Relaxed point defects in TaNCl2 (C2/m)

Each is one defect in a periodic cell, named by the atoms that it adds and removes. Nearby atoms may have rearranged, and its site needn't be the most stable one. Unless it was free, the lattice is the bulk crystal's, which may come from another functional.

N in place of one Ta atom (Cl24N13Ta11, charge -1, atomic moments summing to 0.7 μB), loosely relaxed in r2SCAN+rVV10:
48
Lattice="-2.6426 5.9685 -7.2752 -2.6426 -5.9685 -7.2752 -11.4112 0 0.3122" pbc="T T T"
N -8.925 0.034 -14.157
Ta -14.718 -0.095 -13.645
Cl -5.685 0.079 -12.965
Cl -8.394 -1.991 -11.632
Cl -8.475 2.03 -11.634
Cl -14.032 -0.111 -11.456
Cl -5.303 -2.038 -10.085
Cl -5.148 2.118 -10.016
Cl -10.95 -0.202 -9.536
Cl -7.811 0.093 -8.699
Cl -7.831 4.084 -8.657
Cl -7.927 -3.981 -8.611
Cl -13.528 2.036 -8.575
Cl -13.689 -2.182 -8.463
Ta -4.647 -1.912 -7.914
N -10.966 -0.672 -7.837
Ta -4.517 1.967 -7.807
Ta -10.171 3.951 -7.719
Ta -10.31 -3.962 -7.629
N -10.695 -1.94 -7.569
N -4.667 0.011 -7.583
N -10.322 2.07 -7.455
N -4.649 -3.932 -7.422
N -4.588 4.021 -7.419
N -6.35 -1.96 -6.96
N -11.938 -0.174 -7.031
N -6.269 2.029 -6.94
Ta -6.63 0.036 -6.66
N -11.975 3.96 -6.732
N -11.973 -3.952 -6.576
Ta -6.403 -3.932 -6.575
Ta -11.956 1.939 -6.604
Ta -6.351 3.989 -6.561
Ta -12.349 -2.08 -6.259
Cl -3.002 1.878 -5.832
Cl -3.156 -1.863 -5.679
Cl -8.855 -3.796 -5.598
Cl -8.692 -0.041 -5.567
Cl -8.75 4.022 -5.605
Cl -5.678 0.058 -4.502
Cl -11.363 1.807 -4.389
Cl -11.44 -1.83 -4.196
Cl -2.533 0.061 -2.692
Cl -8.229 -1.845 -2.608
Cl -8.307 1.904 -2.553
Cl -10.914 0.044 -1.154
Ta -1.892 0.04 -0.496
N -7.75 0.054 -0.052

N in place of one Ta atom (Cl24N13Ta11, charge -3, atomic moments summing to 0.8 μB), loosely relaxed in r2SCAN+rVV10:
48
Lattice="-2.6426 5.9685 -7.2752 -2.6426 -5.9685 -7.2752 -11.4112 0 0.3122" pbc="T T T"
N -8.922 0.003 -14.115
Ta -14.735 0.004 -13.673
Cl -5.759 0.004 -12.964
Cl -8.364 -2.041 -11.608
Cl -8.364 2.043 -11.609
Cl -14.218 0.001 -11.435
Cl -5.228 -2.084 -10.011
Cl -5.228 2.095 -10.009
Cl -11.476 0.005 -9.875
Cl -7.834 0.006 -8.676
Cl -7.844 -4.057 -8.599
Cl -7.843 4.063 -8.598
Cl -13.637 -2.161 -8.543
Cl -13.636 2.168 -8.543
N -10.958 0.008 -8.131
Ta -4.545 -1.942 -7.813
Ta -4.544 1.948 -7.812
Ta -10.238 -3.963 -7.6
N -4.671 0.003 -7.567
Ta -10.236 3.972 -7.598
N -4.623 -3.979 -7.406
N -4.623 3.986 -7.405
N -10.297 -2.113 -7.206
N -11.96 0.003 -7.205
N -10.296 2.122 -7.202
N -6.306 -1.993 -6.927
N -6.305 1.999 -6.925
N -12.056 -3.979 -6.737
Ta -6.627 0.003 -6.657
N -12.055 3.986 -6.735
Ta -6.373 -3.955 -6.535
Ta -12.007 -1.963 -6.51
Ta -12.007 1.971 -6.508
Ta -6.372 3.962 -6.535
Cl -3.07 -1.872 -5.789
Cl -3.07 1.878 -5.788
Cl -8.729 -4.02 -5.51
Cl -8.651 0.002 -5.505
Cl -8.728 4.03 -5.509
Cl -5.638 0.001 -4.499
Cl -11.459 -1.82 -4.273
Cl -11.46 1.82 -4.272
Cl -2.576 0.004 -2.674
Cl -8.228 -1.924 -2.536
Cl -8.229 1.935 -2.539
Cl -10.961 0.003 -1.195
Ta -1.9 0.003 -0.477
N -7.707 0.004 0.102

Ta in place of one Cl atom (Cl23N12Ta13, charge +2), loosely relaxed in r2SCAN+rVV10:
48
Lattice="-2.6426 5.9685 -7.2752 -2.6426 -5.9685 -7.2752 -11.4112 0 0.3122" pbc="T T T"
N -8.722 0.08 -14.235
Ta -15.114 -0.023 -14.112
Ta -6.752 0.524 -12.976
Cl -4.511 -0.047 -12.143
Cl -7.861 -1.437 -11.909
Cl -8.286 2.023 -11.592
Cl -5.265 1.953 -9.946
Cl -5.207 -2.241 -9.84
Cl -10.81 -0.057 -9.744
Cl -7.759 4.049 -8.741
Cl -7.921 -4.007 -8.58
Cl -7.81 -0.021 -8.55
Cl -13.551 1.835 -8.497
Cl -13.575 -1.893 -8.412
Ta -4.436 1.852 -7.806
Ta -10.35 -4.012 -7.677
Ta -4.466 -2.111 -7.692
N -4.572 3.967 -7.738
Ta -10.29 3.974 -7.62
N -4.598 -0.084 -7.453
Ta -10.196 -0.036 -7.549
N -4.407 -4.102 -7.181
N -10.332 -2.039 -7.179
N -10.315 1.981 -7.218
N -12.097 3.954 -6.872
Ta -6.32 3.995 -6.853
N -12.148 -3.994 -6.846
N -6.229 -2.078 -6.832
N -6.149 1.994 -6.806
N -11.956 -0.022 -6.649
Ta -6.587 -4.028 -6.514
Ta -6.359 -0.051 -6.509
Ta -12.087 1.96 -6.358
Ta -12.102 -2.011 -6.324
Cl -3.051 2.087 -5.738
Cl -8.606 4.073 -5.665
Cl -3.031 -1.955 -5.58
Cl -8.768 -4.159 -5.488
Cl -8.709 -0.019 -5.508
Cl -5.714 -0.032 -4.333
Cl -11.435 -2.22 -4.154
Cl -11.428 2.173 -4.195
Cl -2.671 0.388 -2.935
Cl -8.153 -2.118 -2.56
Cl -8.255 2.105 -2.592
Cl -10.871 -0.069 -1.71
Ta -1.686 -0.105 -0.9
N -7.852 -0.007 -0.086

Ta in place of one Cl atom (Cl23N12Ta13, charge +4), loosely relaxed in r2SCAN+rVV10:
48
Lattice="-2.6426 5.9685 -7.2752 -2.6426 -5.9685 -7.2752 -11.4112 0 0.3122" pbc="T T T"
Ta -15.118 -0.002 -14.244
N -9.101 0.001 -13.983
Cl -5.665 -0.004 -13.089
Ta -10.107 0.003 -12.209
Cl -8.625 -1.866 -11.595
Cl -8.621 1.86 -11.583
Cl -5.261 -1.882 -10.023
Cl -5.261 1.888 -10.028
Cl -10.987 -0.006 -9.838
Cl -7.993 -3.985 -8.575
Cl -7.946 -0.001 -8.569
Cl -7.994 3.994 -8.588
Cl -13.645 -1.862 -8.505
Cl -13.645 1.854 -8.509
Ta -4.526 -1.905 -7.886
Ta -4.526 1.908 -7.89
Ta -10.456 -3.94 -7.823
Ta -10.458 3.934 -7.827
N -4.705 -3.943 -7.512
Ta -10.202 -0.005 -7.476
N -4.71 3.947 -7.523
N -4.641 0.002 -7.357
N -10.387 -2.026 -7.243
N -10.389 2.023 -7.249
N -12.185 -3.976 -6.886
N -6.345 -1.928 -6.933
N -6.348 1.931 -6.94
N -12.186 3.973 -6.89
Ta -6.43 -3.841 -6.709
N -12.003 -0.002 -6.715
Ta -6.436 3.843 -6.722
Ta -12.203 -1.993 -6.352
Ta -6.414 0.002 -6.443
Ta -12.202 1.987 -6.357
Cl -3.116 -2.046 -5.731
Cl -3.117 2.057 -5.736
Cl -8.838 0 -5.462
Cl -9.114 -4.263 -5.38
Cl -9.102 4.251 -5.392
Cl -5.801 0.004 -4.271
Cl -11.545 -2.101 -4.197
Cl -11.545 2.09 -4.202
Cl -8.429 -2.184 -2.709
Cl -2.846 0.011 -2.665
Cl -8.427 2.19 -2.706
Cl -11.168 0.002 -1.578
Ta -2.134 0.003 -0.537
N -7.957 -0.001 -0.299

Ta in place of one Cl atom (Cl23N12Ta13, charge +6), loosely relaxed in r2SCAN+rVV10:
48
Lattice="-2.6426 5.9685 -7.2752 -2.6426 -5.9685 -7.2752 -11.4112 0 0.3122" pbc="T T T"
Ta -14.777 -0.002 -13.696
N -9.824 0.001 -13.58
Cl -5.481 0.001 -13
Ta -11.577 0 -12.87
Cl -8.264 -1.936 -11.563
Cl -8.268 1.937 -11.563
Cl -13.804 -0.004 -11.493
Cl -5.268 -2.115 -9.948
Cl -5.268 2.124 -9.946
Cl -7.902 -3.948 -8.544
Cl -13.628 -1.988 -8.498
Cl -7.99 0.003 -8.496
Cl -13.627 1.985 -8.498
Cl -7.899 3.951 -8.543
Ta -10.239 -3.818 -7.91
Ta -10.235 3.811 -7.906
Ta -4.576 -1.984 -7.817
Ta -4.576 1.985 -7.817
N -4.817 -4.248 -7.469
N -10.427 -1.943 -7.527
N -4.738 0.001 -7.549
N -10.427 1.937 -7.531
N -4.816 4.253 -7.469
Ta -10.078 -0.004 -7.188
N -11.881 -4.034 -6.817
N -6.238 -2.038 -6.764
N -6.236 2.041 -6.762
N -11.876 4.031 -6.814
N -11.929 -0.002 -6.551
Ta -6.38 0.002 -6.474
Ta -6.386 -4.018 -6.409
Ta -12.218 -2.025 -6.444
Ta -12.216 2.019 -6.445
Ta -6.384 4.022 -6.408
Cl -3.1 -2.117 -5.791
Cl -3.098 2.123 -5.792
Cl -8.87 -3.619 -5.285
Cl -8.87 3.618 -5.287
Cl -8.836 -0.005 -5.249
Cl -11.577 -2.137 -4.272
Cl -5.677 -0.003 -4.338
Cl -11.574 2.126 -4.273
Cl -2.514 0.005 -2.862
Cl -8.369 -1.889 -2.691
Cl -8.372 1.896 -2.696
Cl -10.782 -0.004 -1.391
Ta -1.556 0.002 -0.859
N -7.418 0.003 0.163

Ta in place of one Cl atom (Cl23N12Ta13, charge -2), loosely relaxed in r2SCAN+rVV10:
48
Lattice="-2.6426 5.9685 -7.2752 -2.6426 -5.9685 -7.2752 -11.4112 0 0.3122" pbc="T T T"
N -9.124 -0.087 -14.33
Ta -14.768 -0.129 -13.555
Cl -7.537 1.572 -12.199
Cl -8.466 -1.923 -11.577
Cl -14.283 -0.125 -11.33
Cl -5.525 -1.707 -10.258
Cl -5.191 2.072 -9.955
Cl -11.013 -0.133 -9.714
Cl -8.002 -4.033 -8.734
Cl -7.97 0.098 -8.608
Cl -7.967 3.897 -8.637
Cl -13.595 1.939 -8.454
Cl -13.708 -2.196 -8.4
Ta -4.879 -1.912 -8.109
N -4.646 -3.903 -7.968
Ta -4.589 1.968 -7.734
Ta -10.291 3.926 -7.609
Ta -10.339 -4.011 -7.459
Ta -10.316 -0.072 -7.518
N -4.613 -0.01 -7.493
N -4.573 3.975 -7.356
N -10.152 -2.047 -7.183
N -10.323 1.975 -7.237
N -10.332 5.903 -7.117
N -6.514 -1.994 -6.952
Ta -2.909 -4.161 -6.891
Ta -6.379 -4.037 -6.879
N -6.386 1.993 -6.903
N -12.224 -4.024 -6.669
N -12.113 3.933 -6.72
N -12.148 -0.058 -6.63
Ta -6.409 -0.018 -6.558
Ta -6.408 3.983 -6.508
Ta -12.112 1.907 -6.386
Ta -11.971 -2.003 -6.271
Cl -3.114 1.966 -5.671
Cl -3.064 -2.043 -5.639
Cl -8.549 -4.108 -5.5
Cl -8.765 0.064 -5.482
Cl -8.774 3.888 -5.516
Cl -5.718 -0.085 -4.374
Cl -11.486 1.984 -4.166
Cl -11.328 -2.059 -4.09
Cl -2.501 -0.117 -2.96
Cl -8.313 -1.971 -2.531
Cl -8.382 1.951 -2.385
Cl -10.962 0.08 -1.173
Ta -2.053 -0.121 -0.7

Ta in place of one Cl atom (Cl23N12Ta13, charge -4), loosely relaxed in r2SCAN+rVV10:
48
Lattice="-2.6426 5.9685 -7.2752 -2.6426 -5.9685 -7.2752 -11.4112 0 0.3122" pbc="T T T"
Ta -14.682 0.016 -13.388
Ta -6.203 0.464 -13.325
Cl -7.68 -1.394 -12.172
Cl -7.935 1.686 -11.83
Cl -14.036 -0.064 -11.214
Cl -5.204 1.719 -10.089
Cl -5.196 -2.133 -9.989
Cl -10.895 -0.039 -9.82
Cl -8.053 3.709 -8.801
Cl -8.059 -3.779 -8.725
Cl -7.893 -0.068 -8.62
Cl -13.564 2.025 -8.504
Cl -13.585 -2.034 -8.409
N -4.831 3.974 -7.955
Ta -4.667 1.919 -7.818
Ta -4.623 -2.158 -7.745
Ta -10.307 0 -7.578
Ta -10.342 -4.022 -7.531
N -4.611 -0.085 -7.54
Ta -10.36 4.035 -7.55
N -10.256 1.997 -7.305
N -4.29 -4.127 -7.234
N -10.267 -1.988 -7.212
N -6.447 -2.05 -6.858
N -6.405 1.936 -6.924
Ta -6.476 4.01 -6.888
Ta -6.423 -4.068 -6.735
N -12.104 0 -6.717
N -12.137 -3.969 -6.562
Ta -6.335 -0.099 -6.566
N -12.143 4.021 -6.568
Ta -12.052 2.024 -6.46
Ta -12.046 -1.992 -6.341
Cl -3.165 2.143 -5.844
Cl -3.088 -1.935 -5.673
Cl -8.678 -3.967 -5.519
Cl -8.771 0.029 -5.536
Cl -8.656 3.895 -5.527
Cl -5.71 -0.01 -4.343
Cl -11.422 2.012 -4.235
Cl -11.43 -1.94 -4.116
Cl -2.446 0.288 -3.238
Cl -8.474 -1.844 -2.452
Cl -8.492 1.9 -2.43
Ta -2.295 0.014 -0.938
Cl -11.105 -0.035 -0.829
N -4.092 -0.037 0.038
N -7.565 0.01 0.079

Ta in place of one Cl atom (Cl23N12Ta13, charge +3, atomic moments summing to 0.7 μB), loosely relaxed in r2SCAN+rVV10:
48
Lattice="-2.6426 5.9685 -7.2752 -2.6426 -5.9685 -7.2752 -11.4112 0 0.3122" pbc="T T T"
Ta -15.112 -0.001 -14.219
N -9.125 0.002 -13.989
Cl -5.657 -0.002 -13.071
Ta -10.103 -0.002 -12.228
Cl -8.569 -1.897 -11.616
Cl -8.569 1.891 -11.61
Cl -5.271 -1.9 -10.034
Cl -5.271 1.907 -10.037
Cl -11.04 -0.005 -9.852
Cl -7.991 -3.988 -8.598
Cl -7.975 -0.001 -8.591
Cl -7.992 3.994 -8.605
Cl -13.657 -1.878 -8.505
Cl -13.657 1.87 -8.507
Ta -4.564 -1.923 -7.881
Ta -4.565 1.927 -7.883
Ta -10.43 -3.944 -7.768
Ta -10.432 3.94 -7.773
N -4.7 -3.939 -7.498
Ta -10.225 -0.003 -7.507
N -4.701 3.942 -7.504
N -4.645 0.002 -7.36
N -10.405 2.012 -7.251
N -10.403 -2.015 -7.245
N -6.372 -1.92 -6.95
N -6.374 1.923 -6.955
N -12.185 -3.975 -6.869
N -12.187 3.972 -6.873
Ta -6.445 -3.847 -6.689
N -12.029 -0.002 -6.737
Ta -6.448 3.851 -6.695
Ta -12.218 -1.986 -6.364
Ta -6.409 0.002 -6.449
Ta -12.219 1.982 -6.368
Cl -3.122 -2.036 -5.729
Cl -3.123 2.041 -5.732
Cl -9.035 -4.117 -5.456
Cl -8.852 0.002 -5.485
Cl -9.032 4.109 -5.463
Cl -5.798 0.001 -4.273
Cl -11.549 -2.075 -4.204
Cl -11.548 2.066 -4.208
Cl -8.396 -2.149 -2.67
Cl -2.83 0.007 -2.658
Cl -8.394 2.155 -2.665
Cl -11.141 0.004 -1.568
Ta -2.155 0.001 -0.512
N -7.94 -0.001 -0.23

Ta in place of one Cl atom (Cl23N12Ta13, charge +5, atomic moments summing to 0.7 μB), loosely relaxed in r2SCAN+rVV10:
48
Lattice="-2.6426 5.9685 -7.2752 -2.6426 -5.9685 -7.2752 -11.4112 0 0.3122" pbc="T T T"
Ta -14.761 -0.001 -13.681
N -9.811 0 -13.57
Cl -5.549 0.001 -13.028
Ta -11.611 0.001 -12.898
Cl -8.284 -1.961 -11.568
Cl -8.29 1.96 -11.566
Cl -13.719 -0.003 -11.478
Cl -5.253 -2.103 -9.941
Cl -5.252 2.109 -9.941
Cl -7.904 3.921 -8.55
Cl -7.907 -3.917 -8.549
Cl -13.625 -1.978 -8.484
Cl -7.975 0.002 -8.517
Cl -13.624 1.978 -8.484
Ta -10.274 -3.864 -7.911
Ta -10.269 3.856 -7.909
Ta -4.581 -1.996 -7.796
Ta -4.58 1.996 -7.796
N -4.817 -4.222 -7.463
N -10.414 -1.957 -7.529
N -4.734 0.001 -7.539
N -10.414 1.952 -7.533
N -4.816 4.226 -7.465
Ta -10.087 -0.004 -7.222
N -11.883 -4.01 -6.772
N -6.251 -2.034 -6.765
N -6.25 2.036 -6.765
N -11.877 4.008 -6.771
N -11.916 -0.001 -6.574
Ta -6.38 0.002 -6.485
Ta -6.403 -4.026 -6.424
Ta -12.192 -2.03 -6.443
Ta -12.191 2.028 -6.444
Ta -6.4 4.03 -6.423
Cl -3.095 -2.102 -5.783
Cl -3.094 2.105 -5.785
Cl -8.881 -3.615 -5.321
Cl -8.835 -0.006 -5.279
Cl -8.879 3.614 -5.325
Cl -11.564 -2.081 -4.259
Cl -5.686 -0.001 -4.339
Cl -11.563 2.074 -4.259
Cl -2.502 0.005 -2.795
Cl -8.404 -1.892 -2.704
Cl -8.408 1.898 -2.707
Cl -10.776 -0.004 -1.378
Ta -1.514 0.002 -0.782
N -7.361 0.003 0.067

Ta in place of one N atom (Cl24N11Ta13, charge +2), loosely relaxed in r2SCAN+rVV10:
48
Lattice="-2.6426 5.9685 -7.2752 -2.6426 -5.9685 -7.2752 -11.4112 0 0.3122" pbc="T T T"
Ta -14.901 -0.001 -13.728
Cl -5.781 -0.001 -13.085
Cl -8.418 -1.695 -11.726
Cl -8.415 1.697 -11.725
Cl -14.149 -0.004 -11.585
Cl -5.208 -1.887 -9.917
Cl -5.209 1.89 -9.916
Cl -10.86 0.001 -9.714
Cl -7.827 -3.695 -8.829
Cl -7.828 3.691 -8.825
Cl -7.832 0.001 -8.504
Cl -13.611 -1.861 -8.399
Cl -13.612 1.858 -8.398
Ta -10.454 -3.967 -7.71
Ta -4.502 -2.004 -7.744
Ta -4.501 2.004 -7.743
Ta -10.454 3.964 -7.71
N -4.708 -4.001 -7.52
Ta -10.224 -0.001 -7.526
N -4.708 4 -7.52
N -4.664 0 -7.371
N -10.383 -2.006 -7.215
N -10.383 2.005 -7.213
N -12.131 -3.973 -6.8
N -12.132 3.97 -6.8
N -6.255 -2.004 -6.707
N -6.254 2.003 -6.703
Ta -6.432 -3.909 -6.589
N -11.985 -0.001 -6.587
Ta -6.434 3.91 -6.591
Ta -6.365 0.002 -6.475
Ta -12.135 -1.97 -6.297
Ta -12.135 1.968 -6.295
Cl -8.784 -4.196 -5.78
Cl -8.785 4.196 -5.779
Cl -3.078 -2.099 -5.646
Cl -3.078 2.097 -5.644
Cl -8.755 -0.002 -5.464
Cl -11.458 -2.13 -4.133
Cl -5.713 -0.018 -4.146
Cl -11.458 2.121 -4.131
Cl -2.565 0.002 -3.021
Cl -8.329 -2.157 -2.641
Cl -8.329 2.158 -2.641
Ta -4.427 -0.002 -1.609
Cl -11.026 0.001 -1.35
Ta -1.906 -0.001 -0.694
N -7.86 -0.001 -0.195

Ta in place of one N atom (Cl24N11Ta13, charge +4), loosely relaxed in r2SCAN+rVV10:
48
Lattice="-2.6426 5.9685 -7.2752 -2.6426 -5.9685 -7.2752 -11.4112 0 0.3122" pbc="T T T"
Ta -14.767 0.003 -13.663
Cl -5.731 -0.194 -13.122
Cl -8.397 1.553 -11.798
Cl -8.362 -1.866 -11.502
Cl -14.093 0.056 -11.514
Cl -5.215 -1.995 -10.012
Cl -10.932 0.032 -9.803
Cl -5.232 2.192 -9.812
Cl -7.8 -3.893 -8.917
Cl -7.965 3.659 -8.648
Cl -13.614 -1.908 -8.493
Cl -7.845 0.072 -8.547
Cl -13.623 1.96 -8.416
Ta -4.469 -2.038 -7.881
Ta -10.421 -3.953 -7.731
Ta -4.447 1.761 -7.715
Ta -10.436 3.97 -7.744
Ta -10.282 -0.003 -7.639
N -4.621 -3.996 -7.461
N -4.699 -0.059 -7.513
N -5.558 4.789 -7.376
N -10.39 -1.992 -7.292
N -10.379 2.002 -7.257
N -12.098 -3.981 -6.808
N -6.24 -2.03 -6.841
N -12.08 3.983 -6.755
N -12.011 0.003 -6.668
Ta -6.459 -3.957 -6.605
N -6.089 1.959 -6.613
Ta -6.489 -0.113 -6.481
Ta -12.144 -1.969 -6.335
Ta -12.101 1.978 -6.326
Ta -6.632 3.728 -6.215
Cl -8.758 -4.085 -5.766
Cl -3.089 -2.013 -5.725
Cl -3.136 2.257 -5.72
Cl -8.866 4.134 -5.558
Cl -8.738 0.006 -5.518
Cl -5.716 -0.193 -4.268
Cl -11.456 -2.087 -4.188
Cl -11.457 2.049 -4.158
Cl -2.455 0.179 -2.977
Cl -8.326 2.08 -2.652
Cl -8.387 -2.107 -2.641
Cl -10.871 -0.076 -1.413
Ta -4.204 -0.131 -1.423
Ta -1.587 0.187 -0.686
N -7.776 -0.004 -0.144

Ta in place of one N atom (Cl24N11Ta13, charge -2), loosely relaxed in r2SCAN+rVV10:
48
Lattice="-2.6426 5.9685 -7.2752 -2.6426 -5.9685 -7.2752 -11.4112 0 0.3122" pbc="T T T"
Ta -14.482 0.001 -13.88
Cl -5.5 0.004 -13.211
Cl -8.386 -1.659 -11.66
Cl -13.922 0.01 -11.663
Cl -8.381 1.666 -11.67
Cl -5.248 -1.833 -9.902
Cl -10.935 0.019 -9.87
Cl -5.245 1.846 -9.89
Cl -7.813 -3.56 -8.77
Cl -7.812 3.551 -8.749
Cl -7.877 0.003 -8.563
Cl -13.645 -1.976 -8.467
Cl -13.644 1.987 -8.452
Ta -10.17 -3.929 -7.658
Ta -4.633 -2.061 -7.67
Ta -10.317 0.002 -7.665
Ta -4.629 2.054 -7.655
N -4.778 -4.039 -7.596
Ta -10.166 3.93 -7.642
N -4.778 4.035 -7.576
N -4.743 -0.001 -7.376
N -10.33 -1.947 -7.303
N -10.326 1.948 -7.286
N -12.002 -3.971 -6.886
N -11.999 3.97 -6.868
N -12.087 0 -6.798
N -6.306 -2.042 -6.687
N -6.303 2.035 -6.668
Ta -6.471 -4.154 -6.575
Ta -6.472 4.151 -6.566
Ta -12.111 -2.019 -6.462
Ta -6.431 -0.002 -6.497
Ta -12.108 2.019 -6.447
Cl -3.096 -2.094 -5.7
Cl -3.095 2.08 -5.683
Cl -8.796 -3.757 -5.536
Cl -8.87 -0.007 -5.533
Cl -8.798 3.762 -5.52
Cl -11.524 -2.036 -4.235
Cl -5.877 -0.025 -4.206
Cl -11.523 2.022 -4.221
Cl -3.167 -0.012 -2.658
Cl -8.2 -2.062 -2.581
Cl -8.205 2.055 -2.595
Cl -10.948 -0.008 -1.373
Ta -5.186 -0.002 -1.032
Ta -1.868 -0.003 -0.622
N -7.237 0.002 -0.217

Ta in place of one N atom (Cl24N11Ta13, charge -4), loosely relaxed in r2SCAN+rVV10:
48
Lattice="-2.6426 5.9685 -7.2752 -2.6426 -5.9685 -7.2752 -11.4112 0 0.3122" pbc="T T T"
Ta -14.55 -0.001 -13.899
Cl -5.488 0 -13.155
Cl -8.425 -1.691 -11.674
Cl -13.922 -0.001 -11.676
Cl -8.422 1.688 -11.678
Cl -5.243 -1.855 -9.947
Cl -5.244 1.86 -9.943
Cl -10.928 0.004 -9.84
Cl -7.845 -3.541 -8.78
Cl -7.845 3.539 -8.77
Cl -7.878 -0.001 -8.592
Cl -13.617 -1.97 -8.471
Cl -13.617 1.97 -8.47
Ta -4.664 -2.05 -7.698
Ta -4.664 2.047 -7.692
Ta -10.182 -3.941 -7.612
Ta -10.319 0.001 -7.618
Ta -10.182 3.942 -7.609
N -4.617 -4.004 -7.522
N -4.62 4.002 -7.516
N -10.328 -1.951 -7.269
N -4.587 -0.001 -7.324
N -10.328 1.95 -7.269
N -12.027 -3.961 -6.867
N -12.03 3.96 -6.864
N -12.099 -0.001 -6.789
N -6.358 -2.027 -6.717
N -6.357 2.023 -6.712
Ta -6.454 -4.132 -6.627
Ta -6.365 -0.003 -6.57
Ta -6.456 4.129 -6.624
Ta -12.127 -2.019 -6.442
Ta -12.127 2.019 -6.441
Cl -3.061 -2.079 -5.683
Cl -3.061 2.072 -5.679
Cl -8.814 -3.783 -5.524
Cl -8.869 0 -5.545
Cl -8.816 3.78 -5.521
Cl -11.506 -2.017 -4.212
Cl -5.891 -0.014 -4.25
Cl -11.506 2.01 -4.212
Cl -3.168 -0.005 -2.713
Cl -8.22 -2.051 -2.561
Cl -8.223 2.055 -2.563
Cl -10.912 -0.001 -1.332
Ta -5.159 0 -1.072
Ta -2.074 -0.001 -0.576
N -7.241 0.001 -0.222

Ta in place of one N atom (Cl24N11Ta13, charge +3, atomic moments summing to 0.8 μB), loosely relaxed in r2SCAN+rVV10:
48
Lattice="-2.6426 5.9685 -7.2752 -2.6426 -5.9685 -7.2752 -11.4112 0 0.3122" pbc="T T T"
Ta -14.874 -0.041 -13.787
Cl -5.842 -0.423 -13.305
Cl -8.254 1.626 -11.979
Cl -14.287 0.064 -11.597
Cl -8.425 -1.744 -11.374
Cl -5.249 -1.811 -10.013
Cl -10.871 0.06 -9.736
Cl -4.92 3.35 -9.241
Cl -7.703 -4.089 -9.024
Cl -8.024 3.527 -8.555
Cl -13.599 -1.807 -8.48
Cl -7.789 0.084 -8.491
Cl -13.643 1.803 -8.31
Ta -4.514 -2.086 -7.883
N -4.436 -4.035 -7.814
Ta -10.461 3.933 -7.789
Ta -10.385 -4.008 -7.732
Ta -10.219 -0.044 -7.568
N -4.724 0 -7.456
Ta -4.433 1.841 -7.41
N -10.366 -2.039 -7.302
N -10.346 1.975 -7.205
N -6.126 5.416 -7.079
Ta -6.286 -4.221 -6.894
N -12.098 -4.02 -6.884
N -6.264 -2.146 -6.788
N -12.112 3.915 -6.806
N -11.948 -0.037 -6.602
Ta -6.432 -0.293 -6.463
N -6.089 2.176 -6.514
Ta -12.149 -2.016 -6.38
Ta -12.053 1.942 -6.302
Ta -6.79 3.913 -6.064
Cl -8.664 -4.19 -5.925
Cl -3.086 -2.115 -5.755
Cl -8.703 -0.03 -5.473
Cl -3.117 2.223 -5.518
Cl -9.007 4.118 -5.416
Cl -11.454 -2.217 -4.233
Cl -5.653 -0.348 -4.187
Cl -11.418 2.109 -4.132
Cl -2.392 0.241 -3.222
Cl -8.42 -2.214 -2.671
Cl -8.235 2.043 -2.671
Ta -4.163 -0.341 -1.785
Cl -10.865 -0.087 -1.468
Ta -1.73 0.061 -0.876
N -7.824 -0.07 -0.182

Ta in place of one N atom (Cl24N11Ta13, charge +5, atomic moments summing to 0.7 μB), loosely relaxed in r2SCAN+rVV10:
48
Lattice="-2.6426 5.9685 -7.2752 -2.6426 -5.9685 -7.2752 -11.4112 0 0.3122" pbc="T T T"
Ta -14.856 -0.065 -13.727
Cl -5.864 -0.347 -13.276
Cl -8.217 1.742 -11.74
Cl -14.264 -0.008 -11.551
Cl -8.425 -1.822 -11.463
Cl -5.282 -1.9 -10.016
Cl -10.895 -0.023 -9.786
Cl -4.987 3.288 -9.424
Cl -7.703 -4.312 -8.786
Cl -8.03 3.436 -8.574
Cl -13.637 -1.96 -8.521
Cl -7.786 0.051 -8.506
Cl -13.642 1.786 -8.432
Ta -4.443 -2.005 -7.935
Ta -10.465 3.926 -7.802
Ta -10.383 -4.04 -7.725
N -4.751 -3.999 -7.641
Ta -10.254 -0.076 -7.627
N -4.749 -0.004 -7.561
Ta -4.37 1.824 -7.578
N -10.343 -2.065 -7.279
N -10.37 1.947 -7.266
N -6.065 5.332 -7.192
N -12.08 -4.035 -6.834
N -12.12 3.901 -6.823
N -6.193 -1.997 -6.706
N -11.972 -0.069 -6.656
N -6.057 2.08 -6.596
Ta -6.393 -3.851 -6.514
Ta -6.474 -0.005 -6.445
Ta -12.1 -2.043 -6.321
Ta -12.06 1.918 -6.338
Ta -6.777 3.862 -6.156
Cl -3.076 -2.043 -5.78
Cl -8.675 -4.192 -5.747
Cl -3.138 2.214 -5.639
Cl -8.688 0.01 -5.477
Cl -8.962 4.088 -5.459
Cl -11.4 -2.18 -4.194
Cl -5.606 -0.216 -4.225
Cl -11.387 2.084 -4.189
Cl -2.33 0.366 -3.211
Cl -8.406 -2.145 -2.691
Cl -8.251 2.027 -2.643
Ta -4.052 -0.54 -1.893
Cl -10.912 -0.07 -1.414
Ta -1.731 0.163 -0.844
N -7.817 -0.082 -0.14
